Relaxed surfaces of KAlHg2Te4 (I222)

Miller indices refer to the conventional cell with roughly a = 8.2 Å, b = 7.3 Å, c = 9.2 Å. A slab's termination, or an adsorbate's site, needn't be the most stable one. Unless it was free, the lattice is the bulk crystal's, which may come from another functional.

A (100) slab (3 Al, 6 Hg, 3 K and 12 Te atoms), relaxed in r2SCAN:
24
Lattice="7.2596 0 0 0 9.2792 0 0 0 27.5064" pbc="T T F"
Te 5.826 3.053 7.719
Te 1.433 6.226 7.719
Al 0 4.64 9.259
Hg 3.738 3.052 9.355
Hg 3.522 6.227 9.355
K 0 0 9.544
Te 1.542 3.192 10.88
Te 5.718 6.087 10.88
Te 5.117 1.499 12.172
Te 2.143 7.78 12.172
Al 3.63 0 13.753
Hg 0 1.628 13.753
K 3.63 4.64 13.753
Hg 0 7.651 13.753
Te 2.143 1.499 15.334
Te 5.117 7.78 15.334
Te 5.718 3.192 16.627
Te 1.542 6.087 16.627
K 0 0 17.962
Hg 3.522 3.052 18.151
Al 0 4.64 18.247
Hg 3.738 6.227 18.151
Te 1.433 3.053 19.787
Te 5.826 6.226 19.787

A (301) slab (4 Al, 8 Hg, 4 K and 16 Te atoms), relaxed in r2SCAN with the first 13 atoms held:
32
Lattice="7.2596 0 0 -3.6298 14.59 0 0 0 27.8399" pbc="T T F"
Te 1.495 3.5 11.713
Hg 0 11.691 12.049
Al 3.63 10.164 12.529
Hg 0 8.637 13.009
Te 5.125 2.237 13.344
Te 2.135 12.048 13.612
K 3.63 5.738 13.92
Te -1.495 14.017 14.228
Te -2.135 9.238 14.496
Hg 0 2.839 14.831
Al 3.63 1.312 15.311
Hg 3.63 14.374 15.791
Te 1.495 7.975 16.127
Te 1.32 5.358 7.753
Te 5.754 2.283 8.728
K -0.218 8.508 8.844
Hg 3.399 5.822 9.351
Al -0.073 4.256 9.712
Hg 3.72 2.801 10.379
Te -2.146 11.164 10.524
Te 5.609 6.083 10.848
K 0 0.094 11.422
Te 2.133 8.3 11.408
Te 2.114 3.137 16.416
K 0.032 11.372 16.642
Te 5.69 5.272 16.955
Te 5.103 0.285 17.256
Hg 3.656 8.575 17.61
Al -0.045 7.092 18.128
Hg 3.518 5.554 18.506
Te -1.475 9.09 19.111
Te 1.496 6.277 20.063
